Relaxed point defects in GaSbO4 (I41md)

Each is one defect in a periodic cell, named by the atoms that it adds and removes. Nearby atoms may have rearranged, and its site needn't be the most stable one. Unless it was free, the lattice is the bulk crystal's, which may come from another functional.

One interstitial Sb atom (Ga16O64Sb17, charge +5), loosely relaxed in r2SCAN+rVV10:
97
Lattice="6.4886 -6.4886 6.0857 6.4886 6.4886 6.0857 -6.4886 -6.4886 6.0857" pbc="T T T"
O 1.236 0.072 1.468
Sb -1.871 -1.912 3.039
O 3.15 -1.254 3.015
O 0.106 -2.013 3.067
Sb 0.171 0.165 3.074
O -1.888 -3.158 4.544
Ga 3.281 0.041 4.507
O 2.087 -3.29 4.56
O 4.483 -3.187 4.551
O 1.298 0.072 4.606
O 4.494 3.305 4.601
Sb 0.181 -3.38 4.698
O -3.183 -5.215 6.05
O 3.352 -5.201 6.033
O 3.211 -1.235 6.048
O -0.052 -4.58 6.142
O 6.409 -4.534 6.098
Sb 3.288 -3.209 6.141
O 0.102 -1.982 6.063
O 6.519 -1.921 6.118
Ga 0.086 -0.024 6.105
O 3.328 1.281 6.148
O 6.439 1.941 6.062
Ga 6.682 3.106 7.495
Sb -3.223 -6.453 7.632
O -1.265 -6.537 7.607
O 1.169 -6.413 7.608
Sb 3.095 -6.313 7.578
Ga 0 -3.256 7.592
O 1.975 -3.323 7.572
O -1.952 -3.188 7.585
O 4.55 -3.181 7.607
Ga 6.505 -3.195 7.577
Sb 3.328 -0.082 7.617
O 5.292 -0.038 7.629
O 7.772 0.06 7.602
O 4.621 3.346 7.633
O 1.311 0.1 7.653
O 5.137 -6.794 7.815
O 2.878 -7.687 9.082
O -3.256 -5.179 9.113
O 3.27 -5.16 9.122
O -0.065 -4.49 9.144
O 6.415 -4.438 9.13
Ga 3.243 -3.219 9.087
O 0.066 -2.025 9.127
O 6.562 -1.992 9.144
O 3.223 -1.314 9.109
O 3.423 1.204 9.106
O 6.518 2.007 9.143
O 0.013 -8.488 9.151
Sb -0.07 -6.48 9.175
Sb -0.01 -0.078 9.157
Sb 6.557 -0.013 9.172
O 5.129 -6.813 10.399
O 1.214 -6.417 10.645
O 4.505 -3.181 10.641
Ga 3.325 -0.095 10.617
O 5.244 -0.04 10.622
Ga 9.755 -0.01 10.577
O 1.343 0.098 10.572
O 1.952 -9.754 10.695
O -1.309 -6.53 10.659
Ga 3.068 -6.289 10.663
O 2.003 -3.303 10.662
O 8.488 -3.269 10.674
Sb 0.002 -3.247 10.69
Sb 6.499 -3.21 10.701
O 7.808 0.068 10.663
Sb -0.081 -9.667 10.765
O 3.216 -7.715 12.119
Ga -0.011 -6.48 12.147
O 6.382 -4.56 12.115
Ga 0.083 -0.009 12.053
Ga 6.465 -0.027 12.119
Sb 3.237 -9.714 12.235
O 3.341 -5.219 12.183
Sb 3.275 -3.217 12.183
Sb 9.73 -3.219 12.213
O 0.095 -1.964 12.169
O 6.515 -1.942 12.163
O 3.206 -1.23 12.18
O 9.689 -1.221 12.236
O 8.37 -3.276 13.615
Ga 6.383 -3.176 13.6
O 1.955 -9.753 13.684
Sb 3.27 -6.499 13.729
O 5.285 -6.541 13.671
O 2.031 -3.296 13.677
O 4.527 -3.187 13.683
Ga 3.248 -9.716 15.177
O 3.242 -7.776 15.2
O 3.351 -5.204 15.187
O 6.636 -4.476 15.237
Ga 8.546 -4.172 15.18
Ga 3.283 -3.231 15.156
O 5.237 -6.534 16.73

One interstitial Sb atom (Ga16O64Sb17, charge +3), loosely relaxed in r2SCAN+rVV10:
97
Lattice="6.4886 -6.4886 6.0857 6.4886 6.4886 6.0857 -6.4886 -6.4886 6.0857" pbc="T T T"
O 1.19 -0.092 1.552
O 3.162 1.314 3.015
O -0.147 -1.801 3.414
O 2.012 -3.227 4.548
Ga 3.224 0.055 4.531
O -1.993 -3.329 4.563
O 4.501 -3.287 4.577
O 1.288 0.096 4.59
O 4.497 3.148 4.587
Sb 0.013 -3.265 4.694
O 6.437 -1.945 6.049
Ga 6.37 -0.067 5.987
Ga -0.023 -6.478 6.075
O -3.329 -5.22 6.114
O 3.227 -5.234 6.1
O 0.036 -4.533 6.132
O 6.511 -4.461 6.11
Sb -3.233 -3.25 6.12
Sb 3.234 -3.223 6.131
O -0.023 -1.933 6.113
O 3.264 -1.224 6.075
O 3.208 1.268 6.103
O 5.255 -6.669 7.628
O -1.276 -6.452 7.62
O 1.225 -6.53 7.609
Sb 3.2 -6.5 7.641
O -1.957 -3.215 7.593
Ga 0.006 -3.187 7.575
O 1.954 -3.193 7.594
O 4.527 -3.229 7.588
Ga 6.488 -3.165 7.551
O 7.716 -0.051 7.62
O 1.24 0 7.616
Sb 3.22 0.006 7.646
O 5.234 0.036 7.613
Ga 7.88 1.818 7.603
O 4.36 3.231 7.585
Sb 6.173 3.977 7.565
Sb -3.274 -6.462 7.653
O 9.48 1.337 8.936
Ga -3.095 -9.618 9.121
O -0.047 -8.462 9.146
O 3.255 -7.767 9.134
O -3.215 -7.722 9.145
O 3.231 -5.191 9.084
O 0.036 -4.487 9.09
O 6.514 -4.41 9.088
Ga -3.221 -3.257 9.068
Ga 3.224 -3.219 9.054
O -0.025 -1.968 9.113
O 6.44 -1.99 9.135
O 3.268 -1.257 9.135
O 3.212 1.313 9.099
O 6.602 1.964 9.125
Sb -0.019 -6.481 9.156
Sb 6.381 -0.056 9.24
Sb 6.467 -6.33 9.256
O 1.253 -6.475 10.643
O -1.32 -6.39 10.616
Ga 3.204 -6.443 10.585
Sb 0.022 -3.275 10.611
O 4.521 -3.28 10.587
O 8.469 -3.188 10.588
O 7.74 -0.028 10.646
Ga 9.682 0.046 10.615
O 1.277 0.081 10.642
Ga 3.207 0.064 10.6
Sb 0.002 -9.722 10.671
O 1.985 -9.69 10.676
O 5.153 -6.26 10.705
O 2.022 -3.205 10.678
Sb 6.503 -3.227 10.695
O 5.148 0.081 10.696
O -0.171 -1.753 11.802
Ga -0.027 -12.798 12.072
O 3.301 -7.722 12.117
Ga 6.509 -6.466 12.141
O 6.418 -1.932 12.137
O 0.114 -4.519 12.198
O 6.54 -4.491 12.162
Sb 9.623 -3.242 12.155
Sb 3.402 -3.148 12.152
O 3.28 -1.19 12.154
O 9.755 -1.244 12.152
O 3.025 -5.175 12.307
Ga 6.506 -3.216 13.648
O 2.112 -3.007 13.641
O 1.967 -9.597 13.67
Sb 3.361 -6.628 13.721
O 5.272 -6.405 13.691
O 4.593 -3.249 13.686
O 8.399 -3.159 13.668
O 6.544 -4.457 15.205
Ga 9.614 -3.235 15.198
O 3.314 -7.768 15.258
Sb 6.502 -6.458 15.257
O 5.144 -6.258 16.65

One interstitial Sb atom (Ga16O64Sb17, charge +4, atomic moments summing to 0.9 μB), loosely relaxed in r2SCAN+rVV10:
97
Lattice="6.4886 -6.4886 6.0857 6.4886 6.4886 6.0857 -6.4886 -6.4886 6.0857" pbc="T T T"
O 1.197 -0.079 1.538
O 3.183 1.32 3.019
O 3.258 -1.227 3.06
O -0.077 -1.888 3.19
O -1.981 -3.307 4.536
O 2.006 -3.24 4.533
O 1.27 0.057 4.548
Ga 3.217 0.067 4.533
O 4.496 -3.299 4.585
O 4.513 3.172 4.615
Sb 0.01 -3.256 4.684
O 6.428 -1.966 6.048
Ga 6.364 -0.111 6
Ga -0.024 -6.465 6.071
O -3.304 -5.219 6.109
O 3.199 -5.219 6.095
O 0.017 -4.518 6.128
Sb -3.236 -3.263 6.108
Sb 3.234 -3.215 6.139
O -0.017 -1.913 6.067
O 3.263 -1.213 6.066
O 3.208 1.292 6.106
O 6.61 2.073 6.249
O 5.226 -6.566 7.617
O -1.279 -6.455 7.621
O 1.217 -6.514 7.613
Sb 3.2 -6.477 7.648
Ga 0.003 -3.169 7.564
O 1.942 -3.162 7.592
O 4.526 -3.232 7.588
Ga 6.491 -3.185 7.553
O -1.959 -3.139 7.589
O 7.726 -0.147 7.617
O 1.24 0.001 7.611
Sb 3.209 0.019 7.642
O 5.228 0.067 7.593
Ga 8.102 1.663 7.61
O 4.423 3.289 7.604
Sb 6.282 3.667 7.57
Sb -3.273 -6.456 7.657
Ga 3.227 -3.21 9.046
O 6.607 2.052 8.99
Ga 3.128 -9.7 9.118
O 3.227 -7.749 9.136
O 3.2 -5.17 9.1
O 0.012 -4.47 9.084
O 6.522 -4.416 9.092
Ga -3.23 -3.27 9.076
O 6.429 -2.002 9.14
O -0.03 -1.948 9.134
O 3.282 -1.246 9.135
O 3.212 1.329 9.093
Ga -3.111 -9.596 9.151
O -0.05 -8.454 9.157
Sb -0.026 -6.466 9.161
Sb 6.451 -6.342 9.202
O 9.805 -1.313 9.234
Sb 6.357 -0.082 9.22
Ga 3.194 -6.427 10.582
O -1.317 -6.347 10.635
Sb 0.011 -3.253 10.603
O 4.512 -3.28 10.583
O 8.468 -3.201 10.602
Ga 3.199 0.076 10.594
O 7.722 0.053 10.61
Ga 9.682 0.061 10.625
Sb -0.001 -9.736 10.677
O 1.982 -9.703 10.669
O 1.23 -6.398 10.682
O 5.16 -6.334 10.671
O 1.998 -3.207 10.677
Sb 6.497 -3.237 10.693
O 1.267 0.04 10.67
O 5.148 0.126 10.684
O -0.099 -1.833 12.01
Ga -0.051 -12.821 12.113
O 3.298 -7.741 12.072
Ga 6.521 -6.447 12.115
Sb 3.378 -3.118 12.131
O 6.416 -1.926 12.134
O 0.036 -10.959 12.193
O 6.5 -4.485 12.178
Sb 9.63 -3.215 12.167
O 3.256 -1.181 12.158
O 9.733 -1.227 12.157
O 3.046 -5.176 12.334
O 1.977 -9.589 13.67
Sb 3.425 -6.765 13.732
O 5.301 -6.429 13.688
O 4.518 -3.212 13.698
Ga 6.489 -3.186 13.651
O 8.414 -3.162 13.676
O 1.92 -2.994 13.66
O 3.044 -5.188 15.01
O 6.512 -4.45 15.193
Sb 6.519 -6.44 15.271
O 5.158 -6.323 16.679

O in place of one Ga atom (Ga15O65Sb16, charge +1, atomic moments summing to 1.7 μB), loosely relaxed in r2SCAN+rVV10:
96
Lattice="6.4886 -6.4886 6.0857 6.4886 6.4886 6.0857 -6.4886 -6.4886 6.0857" pbc="T T T"
O 1.265 -0.002 1.562
O 0.003 -2.017 3.041
O 1.282 0.005 4.532
Ga 3.235 0.002 4.509
O 2.002 -3.264 4.558
O 4.513 -3.255 4.583
O -2 -3.232 4.562
Sb -0.001 -3.231 4.604
O 4.498 3.25 4.554
O 3.251 -5.259 6.078
O -3.209 -5.238 6.091
O -0.014 -4.526 6.064
O 6.419 -4.506 6.084
Sb 3.234 -3.254 6.115
Sb -3.22 -3.248 6.129
O 0.01 -1.948 6.064
O 3.266 -1.253 6.075
O 3.274 1.251 6.076
Ga 0.004 -3.234 7.522
O 1.285 0.014 7.539
O -1.267 -6.508 7.615
O 1.233 -6.491 7.602
O 4.546 -3.257 7.571
O -1.949 -3.212 7.604
O 1.964 -3.244 7.585
Ga 6.506 -3.22 7.59
Sb 3.277 0 7.621
O 5.268 0.022 7.585
O 7.748 0.036 7.624
Ga 6.476 3.193 7.649
O 4.54 3.276 7.584
Sb -3.291 -6.486 7.654
Sb 3.235 -6.486 7.68
O 5.153 -6.485 7.729
O 0.008 -8.491 9.112
O -3.212 -7.787 9.13
O 3.159 -7.786 9.148
Sb 6.492 -6.479 9.115
O -3.211 -5.195 9.123
O 3.178 -5.183 9.142
O -0.003 -4.507 9.064
O 6.488 -4.463 9.129
Ga -3.248 -3.258 9.084
Ga 3.249 -3.25 9.08
O 0.041 -1.995 9.106
O 6.488 -1.986 9.138
O 3.274 -1.292 9.087
Sb 0.115 0.006 9.096
O 3.281 1.289 9.092
Sb -0.01 -6.502 9.154
O 9.739 -1.28 9.151
Sb 6.477 -0.008 9.163
O 6.478 1.98 9.155
O 1.383 0.084 10.524
O -1.275 -6.459 10.641
Ga 3.254 -6.485 10.615
O 5.205 -6.49 10.622
O 1.27 -6.447 10.645
Sb -0.011 -3.311 10.586
Ga 3.295 0 10.607
O 5.202 -0.011 10.634
Ga 9.59 -0.026 10.65
O 1.992 -9.77 10.67
Sb 0.016 -9.683 10.669
Sb 6.478 -3.251 10.691
O 1.965 -3.204 10.661
O 4.472 -3.24 10.652
O 8.484 -3.239 10.653
O 7.721 0.001 10.653
O -0.325 -0.482 11.782
O -0.14 -1.864 12.038
Ga 0.015 -6.479 12.121
Ga 6.487 -6.482 12.072
Ga 6.444 -0.004 12.146
O 0.02 -8.428 12.16
O 3.242 -7.73 12.191
O 3.246 -5.236 12.197
O 6.472 -4.533 12.159
O -0.003 -4.427 12.166
Sb 3.233 -3.233 12.213
Sb 9.723 -3.246 12.206
O 6.476 -1.964 12.158
O 9.716 -1.25 12.183
O 3.239 -1.246 12.17
Ga 6.477 -3.25 13.634
O 1.963 -9.737 13.67
O 5.272 -6.501 13.717
O 4.516 -3.255 13.687
O 8.442 -3.27 13.683
O 1.929 -3.229 13.677
Sb 3.266 -6.487 13.753
O 6.443 -4.502 15.237
Ga 3.249 -3.243 15.174
Ga 9.73 -3.237 15.17
O 3.315 -5.229 15.264
O 5.277 -6.74 16.76

O in place of one Ga atom (Ga15O65Sb16, charge -1), loosely relaxed in r2SCAN+rVV10:
96
Lattice="6.4886 -6.4886 6.0857 6.4886 6.4886 6.0857 -6.4886 -6.4886 6.0857" pbc="T T T"
O 1.263 -0.023 1.572
O -0.001 -2.006 3.043
Ga 3.249 0 4.507
O 1.997 -3.264 4.563
O -1.994 -3.223 4.562
Sb 0 -3.238 4.595
O 4.483 -3.213 4.555
O 1.294 0.004 4.556
O 4.493 3.268 4.556
O 3.256 -5.262 6.075
O -3.183 -5.238 6.089
O -0.024 -4.531 6.058
O 6.44 -4.505 6.055
Sb -3.243 -3.251 6.123
Sb 3.269 -3.256 6.115
O 0.01 -1.954 6.059
O 3.272 -1.247 6.073
O 3.286 1.261 6.072
Ga 6.488 -3.306 7.527
Ga 0.004 -3.242 7.524
O 1.293 0.015 7.548
Sb -3.305 -6.486 7.647
O -1.268 -6.509 7.618
O 1.232 -6.49 7.597
O -1.952 -3.204 7.593
O 1.961 -3.249 7.563
O 4.524 -3.244 7.601
Sb 3.282 0.003 7.621
O 5.275 0.034 7.58
O 7.763 0.06 7.622
O 4.536 3.31 7.578
Ga 6.473 3.251 7.589
Sb 3.246 -6.47 7.688
O 5.142 -6.379 7.815
O 0.011 -8.515 9.145
O -3.202 -7.779 9.126
O 3.158 -7.779 9.143
Sb 6.508 -6.468 9.134
O -3.205 -5.191 9.124
O -0.008 -4.517 9.076
Ga -3.251 -3.253 9.075
Ga 3.241 -3.239 9.072
O 0.054 -2.022 9.087
O 6.496 -1.992 9.115
O 3.3 -1.289 9.074
O 9.684 -1.286 9.128
O 3.32 1.305 9.071
O 6.48 1.995 9.128
Sb -0.004 -6.524 9.159
O 3.128 -5.173 9.154
O 6.522 -4.46 9.153
Sb 0.157 -0.002 9.171
Sb 6.482 -0.007 9.154
O 2.017 -9.74 10.648
O -1.27 -6.45 10.64
Ga 3.262 -6.48 10.612
O 5.214 -6.484 10.649
O 1.283 -6.446 10.639
Sb -0.003 -3.295 10.599
O 4.482 -3.244 10.649
O 1.395 0.006 10.554
Ga 3.251 0.012 10.586
O 5.196 -0.011 10.62
O 7.729 0.013 10.65
Ga 9.626 -0.029 10.636
Sb 0.009 -9.753 10.729
O 1.987 -3.221 10.656
Sb 6.482 -3.231 10.685
O 8.488 -3.231 10.656
O 12.303 -0.539 11.865
O -0.025 -1.908 12.035
Ga 0.033 -6.48 12.119
Ga 6.488 -6.482 12.11
Ga 6.434 0 12.138
O 0.025 -8.403 12.164
O 3.25 -7.724 12.188
O 3.258 -5.232 12.195
O 0.007 -4.463 12.155
O 6.478 -4.522 12.157
Sb 3.243 -3.224 12.209
Sb 9.722 -3.236 12.208
O 6.478 -1.959 12.165
O 3.283 -1.246 12.171
O 9.674 -1.245 12.197
O 1.968 -9.736 13.678
O 5.289 -6.512 13.745
O 4.518 -3.262 13.684
Ga 6.478 -3.261 13.656
O 8.441 -3.276 13.68
O 1.937 -3.22 13.671
Sb 3.286 -6.486 13.752
O 6.443 -4.509 15.228
Ga 3.248 -3.233 15.175
Ga 9.731 -3.231 15.169
O 3.309 -5.219 15.252
O 5.184 -6.838 16.665

O in place of one Ga atom (Ga15O65Sb16, charge -3), loosely relaxed in r2SCAN+rVV10:
96
Lattice="6.4886 -6.4886 6.0857 6.4886 6.4886 6.0857 -6.4886 -6.4886 6.0857" pbc="T T T"
O 1.288 0.023 1.627
Sb -0.009 -0.013 3.047
O -0.011 -2.022 3.066
Ga 3.224 -0.01 4.53
O -2.013 -3.251 4.572
Sb -0.014 -3.247 4.612
O 1.98 -3.241 4.576
O 4.455 -3.199 4.554
O 1.266 -0.004 4.578
O 4.456 3.225 4.582
O 6.29 -4.498 5.972
O -3.169 -5.264 6.079
O 3.161 -5.245 6.092
O 0 -4.514 6.099
Sb -3.264 -3.275 6.121
Sb 3.231 -3.263 6.126
O -0.019 -1.962 6.084
O 6.474 -1.947 6.102
O 3.246 -1.261 6.098
O 3.233 1.232 6.105
Sb 3.241 3.238 6.136
O 6.477 4.507 6.114
Ga 6.472 3.274 7.533
O -1.255 -6.466 7.62
O 1.249 -6.465 7.621
O -1.99 -3.251 7.586
O 4.542 -3.349 7.563
Ga 6.485 -3.279 7.568
Ga -0.021 -3.205 7.597
O 1.957 -3.194 7.614
O 7.745 0.009 7.601
O 5.24 0.073 7.592
O 4.502 3.223 7.62
Sb -3.292 -6.489 7.666
Sb 3.289 -6.491 7.658
O 5.201 -6.489 7.685
O 1.225 0.01 7.679
Sb 3.203 -0.017 7.675
O 3.593 -1.346 9.031
O -0.011 -8.442 9.096
O -3.208 -7.789 9.135
O 3.189 -7.792 9.132
O -3.186 -5.199 9.148
O 3.193 -5.201 9.136
O 6.471 -4.479 9.15
Ga -3.245 -3.259 9.091
Ga 3.256 -3.251 9.087
O -0.15 -2.008 9.115
O 6.495 -1.998 9.123
O 9.577 -1.331 9.077
Sb 6.485 0.004 9.144
O 9.657 1.292 9.116
O 6.484 2.001 9.135
Sb -0.005 -6.435 9.17
O -0.006 -4.462 9.16
O 3.237 1.277 9.152
O 1.593 -0.676 10.294
Sb -0.026 -9.653 10.649
O -1.289 -6.522 10.643
O 1.28 -6.52 10.642
Ga 3.251 -6.498 10.61
O 2.02 -3.31 10.645
Ga 3.297 -0.056 10.614
O 5.232 0.021 10.648
O 7.752 0.003 10.637
Ga 9.69 -0.03 10.599
O 1.978 -9.673 10.658
O 5.205 -6.499 10.661
O 4.495 -3.263 10.671
O 8.47 -3.267 10.663
Sb 6.482 -3.244 10.692
Sb -0.001 -3.143 10.72
O 0.728 -12.018 11.363
Ga 0 -6.458 12.13
O -0.004 -4.543 12.132
Ga 6.493 0.011 12.144
O 3.235 -7.756 12.186
Ga 6.479 -6.488 12.197
O 3.241 -5.256 12.181
O 6.48 -4.526 12.159
Sb 3.222 -3.252 12.216
O 6.486 -1.955 12.164
O 3.342 -1.271 12.218
O 9.63 -1.266 12.204
Ga 6.472 -3.26 13.64
O 1.928 -9.833 13.659
O 1.954 -3.252 13.692
O 4.521 -3.28 13.679
O 8.428 -3.284 13.687
Sb 3.295 -6.496 13.751
O 5.261 -6.464 13.77
O 6.449 -4.436 15.212
Ga 9.71 -3.253 15.175
Ga 3.232 -3.249 15.166
Sb 6.524 -6.443 15.578
O 5.019 -6.636 16.674

O in place of one Ga atom (Ga15O65Sb16, charge -2, atomic moments summing to 0.9 μB), loosely relaxed in r2SCAN+rVV10:
96
Lattice="6.4886 -6.4886 6.0857 6.4886 6.4886 6.0857 -6.4886 -6.4886 6.0857" pbc="T T T"
O 1.303 -0.091 1.638
Sb -0.013 -0.02 3.028
O -0.039 -2.031 3.062
Ga 3.226 -0.015 4.52
O -2.017 -3.266 4.565
Sb -0.017 -3.255 4.6
O 1.982 -3.235 4.567
O 4.466 -3.249 4.564
O 1.27 -0.022 4.553
O 4.459 3.205 4.562
Ga -0.005 -0.017 6.043
O -3.14 -5.266 6.08
O 3.178 -5.243 6.093
O 0 -4.536 6.076
O 6.245 -4.517 6.081
Sb -3.255 -3.272 6.119
Sb 3.218 -3.261 6.126
O -0.028 -1.976 6.075
O 6.464 -1.973 6.093
O 3.245 -1.26 6.096
O 3.225 1.233 6.095
Sb 3.247 3.244 6.125
O 6.428 4.486 6.085
Ga 6.473 3.283 7.53
O -1.248 -6.479 7.614
O 1.252 -6.495 7.614
O -1.983 -3.255 7.59
O 4.52 -3.289 7.584
Ga -0.019 -3.25 7.573
O 1.945 -3.224 7.602
Ga 6.465 -3.211 7.619
O 1.223 -0.025 7.631
O 5.232 0.003 7.613
O 7.731 -0.044 7.602
O 4.504 3.196 7.609
Sb -3.279 -6.511 7.664
Sb 3.288 -6.494 7.653
O 5.202 -6.471 7.67
Sb 3.214 -0.006 7.659
O -0.032 -8.475 9.102
O -3.161 -7.803 9.139
O 3.212 -7.794 9.122
O -3.206 -5.209 9.132
O 3.175 -5.205 9.135
O 6.489 -4.48 9.143
Ga -3.254 -3.268 9.084
Ga 3.233 -3.267 9.088
O -0.071 -2.034 9.112
O 3.359 -1.322 9.086
O 9.671 -1.319 9.093
O 3.23 1.279 9.136
O 9.638 1.286 9.095
O 6.494 1.993 9.123
Sb -0.004 -6.466 9.165
O 0.002 -4.483 9.155
O 6.479 -1.994 9.152
Sb 6.497 0.008 9.162
Sb -0.03 -0.031 9.268
O 1.397 -0.31 10.507
O -1.288 -6.516 10.644
O 1.277 -6.545 10.638
Ga 3.246 -6.508 10.602
O 5.2 -6.489 10.638
O 2.008 -3.252 10.649
Ga 3.275 -0.048 10.605
O 5.221 0 10.635
O 7.774 -0.016 10.639
Ga 9.749 -0.013 10.6
Sb -0.027 -9.684 10.653
O 1.979 -9.624 10.653
O 4.49 -3.274 10.661
Sb 6.482 -3.263 10.704
O 8.472 -3.257 10.657
Sb -0.011 -3.204 10.727
O 0.965 -11.668 11.728
Ga -0.008 -6.486 12.127
Ga 6.495 -0.01 12.135
O 3.246 -7.756 12.183
O 3.216 -5.258 12.171
O 0.013 -4.574 12.153
O 6.492 -4.545 12.167
Sb 3.228 -3.255 12.214
O 6.472 -1.972 12.166
O 3.324 -1.27 12.19
O 9.688 -1.258 12.179
Ga 6.482 -3.27 13.648
O 1.923 -9.804 13.657
Sb 3.255 -6.5 13.734
O 5.241 -6.477 13.702
O 4.529 -3.308 13.68
O 8.433 -3.264 13.675
O 1.957 -3.235 13.685
O 6.532 -4.485 15.243
Ga 3.232 -3.253 15.164
Ga 9.715 -3.25 15.165
O 5.117 -6.441 16.656

O in place of one Sb atom (Ga16O65Sb15, charge +1), loosely relaxed in r2SCAN+rVV10:
96
Lattice="6.4886 -6.4886 6.0857 6.4886 6.4886 6.0857 -6.4886 -6.4886 6.0857" pbc="T T T"
O 1.261 0 1.432
O 0.072 -2.05 3.03
O -1.993 -3.222 4.543
Ga 3.197 -0.001 4.522
O 2.022 -3.273 4.583
O 4.495 -3.261 4.572
Sb 0.019 -3.223 4.566
O 1.331 -0.004 4.614
O 4.494 3.259 4.572
O -0.025 -1.913 6.037
O 3.282 -5.26 6.131
O -3.211 -5.23 6.06
O -0.007 -4.503 6.052
O 6.475 -4.549 6.083
Sb -3.223 -3.246 6.102
Sb 3.258 -3.249 6.133
O 6.475 -1.971 6.083
O 3.262 -1.259 6.113
Ga 0.191 0.001 6.059
Ga 6.441 0.002 6.065
O 3.261 1.257 6.113
O 6.477 1.972 6.085
Sb 3.258 3.248 6.134
O 6.474 4.549 6.084
Sb -3.337 -6.49 7.629
O -1.318 -6.487 7.587
O 1.138 -6.489 7.606
O 4.532 -3.269 7.613
Ga 6.508 -3.273 7.577
O -1.947 -3.223 7.584
Ga -0.002 -3.24 7.556
O 1.949 -3.242 7.589
O 1.285 -0.001 7.648
O 5.265 -0.001 7.62
O 7.772 -0.002 7.587
O 4.532 3.266 7.614
Ga 6.51 3.276 7.582
Sb 3.081 -6.488 7.668
Sb 3.279 0 7.654
O 5.177 -6.477 7.904
O -0.033 -8.483 9.133
O -3.232 -7.783 9.112
O 3.132 -7.773 9.133
O -3.235 -5.195 9.112
O 3.126 -5.202 9.133
O -0.031 -4.495 9.134
O 6.569 -4.439 9.113
Ga 3.236 -3.228 9.086
O 0.004 -1.999 9.13
O 6.51 -1.973 9.123
O 3.273 -1.289 9.116
O 3.272 1.288 9.116
O 6.513 1.969 9.123
Ga 3.238 3.229 9.086
Sb -0.135 -6.489 9.162
O 5.856 -6.466 9.163
Sb 6.542 -0.001 9.165
O 5.135 -6.479 10.273
O 1.158 -6.489 10.637
Ga 3.008 -6.488 10.598
O 4.497 -3.271 10.629
O 1.331 -0.002 10.588
Ga 3.278 -0.001 10.601
O 5.225 -0.001 10.617
Ga 9.775 -0.001 10.609
Sb -0.004 -9.739 10.692
O 1.99 -9.734 10.651
O -1.355 -6.487 10.668
Sb 6.508 -3.263 10.655
Sb -0.004 -3.239 10.694
O 1.991 -3.241 10.651
O 8.51 -3.214 10.669
O 7.807 -0.003 10.662
O 3.286 -7.716 12.118
O 3.284 -5.262 12.119
O 6.467 -4.574 12.122
O 6.479 -1.984 12.14
O 3.282 -1.26 12.145
Ga 0.176 0 12.118
Ga 6.434 0.001 12.109
Sb 3.266 -3.244 12.188
O 9.774 -1.229 12.219
Ga 6.486 -3.249 13.642
O 1.985 -9.699 13.658
Sb 3.281 -6.489 13.712
O 5.277 -6.488 13.666
O 1.986 -3.277 13.657
O 4.542 -3.269 13.67
O 8.438 -3.244 13.675
Ga 3.243 -9.73 15.167
O 3.278 -7.769 15.194
O 3.276 -5.21 15.195
O 6.494 -4.491 15.215
Ga 3.243 -3.248 15.167
Sb 6.486 -6.489 15.254
O 5.242 -6.489 16.76

O in place of one Sb atom (Ga16O65Sb15, charge -1, atomic moments summing to 1.7 μB), loosely relaxed in r2SCAN+rVV10:
96
Lattice="6.4886 -6.4886 6.0857 6.4886 6.4886 6.0857 -6.4886 -6.4886 6.0857" pbc="T T T"
Ga 0.001 0.001 0.073
O 1.285 0.006 1.464
O 0.004 -2.105 3.02
Ga 3.335 0.002 4.479
O 2.01 -3.253 4.554
O -2.006 -3.248 4.554
Sb 0.002 -3.227 4.558
O 4.495 -3.226 4.561
O 1.105 -0.002 4.572
O 4.495 3.233 4.561
O 0 -4.515 6.044
O 3.17 -1.224 6.041
O 3.174 1.228 6.041
O -3.198 -5.228 6.068
O 3.205 -5.227 6.067
Sb -3.224 -3.244 6.108
Sb 3.228 -3.244 6.108
O 0.004 -1.954 6.081
Ga 0.001 0 6.205
O 5.204 -6.486 7.547
Ga 0.002 -3.245 7.549
Sb -3.292 -6.487 7.623
O -1.259 -6.488 7.599
O 1.263 -6.486 7.597
Sb 3.295 -6.487 7.622
Ga 6.491 -3.271 7.586
O -1.947 -3.237 7.594
O 1.951 -3.24 7.593
O 4.506 -3.204 7.567
Sb 3.25 0.002 7.631
O 5.229 0 7.576
O 7.751 0.003 7.576
O 4.506 3.211 7.567
Ga 6.491 3.273 7.586
O 1.25 0.003 7.666
O 0.004 -8.483 9.123
O -3.239 -7.767 9.121
O 3.239 -7.767 9.12
Sb 0.003 -6.487 9.131
O -3.236 -5.207 9.122
O 3.241 -5.206 9.12
O 0.001 -4.492 9.124
O 6.489 -4.379 9.107
Ga 3.251 -3.246 9.075
O 0.004 -1.996 9.145
O 6.491 -1.933 9.111
O 3.241 -1.282 9.101
O 3.244 1.285 9.102
O 6.488 1.936 9.112
Ga 3.251 3.249 9.075
Sb 0.002 0.002 9.243
Sb 6.49 0.002 9.158
O 6.481 -6.478 9.798
O 1.999 -9.717 10.647
O -1.258 -6.489 10.626
O 1.263 -6.486 10.626
Ga 3.163 -6.486 10.565
O 1.998 -3.258 10.647
Sb 6.49 -3.258 10.644
O 4.482 -3.234 10.64
O 8.499 -3.236 10.64
Ga 3.253 0.001 10.603
O 5.199 0 10.632
O 7.781 0.002 10.632
Ga 9.728 0 10.602
Sb 0.003 -9.723 10.695
O 5.371 -6.495 10.666
Sb 0.003 -3.25 10.695
O 1.299 0.003 10.671
O 3.318 -7.714 12.128
Ga 0.002 -6.487 12.127
O 3.318 -5.26 12.129
O 6.492 -1.971 12.131
Ga 6.49 0.001 12.11
O 0.001 -11.004 12.16
O 0.004 -8.439 12.162
O 0.001 -4.535 12.161
O 6.49 -4.535 12.165
Sb 3.265 -3.241 12.194
Sb 9.716 -3.241 12.193
O 0.004 -1.97 12.161
O 3.288 -1.258 12.154
O 9.69 -1.258 12.153
Ga 6.491 -3.243 13.634
O 1.986 -9.697 13.652
Sb 3.242 -6.487 13.717
O 1.987 -3.279 13.653
O 4.542 -3.247 13.679
O 8.44 -3.249 13.679
O 5.242 -6.488 13.753
Ga 3.241 -9.734 15.161
O 3.249 -7.771 15.187
O 3.251 -5.203 15.188
O 6.49 -4.489 15.232
Ga 3.241 -3.24 15.16
O 5.193 -6.489 16.755
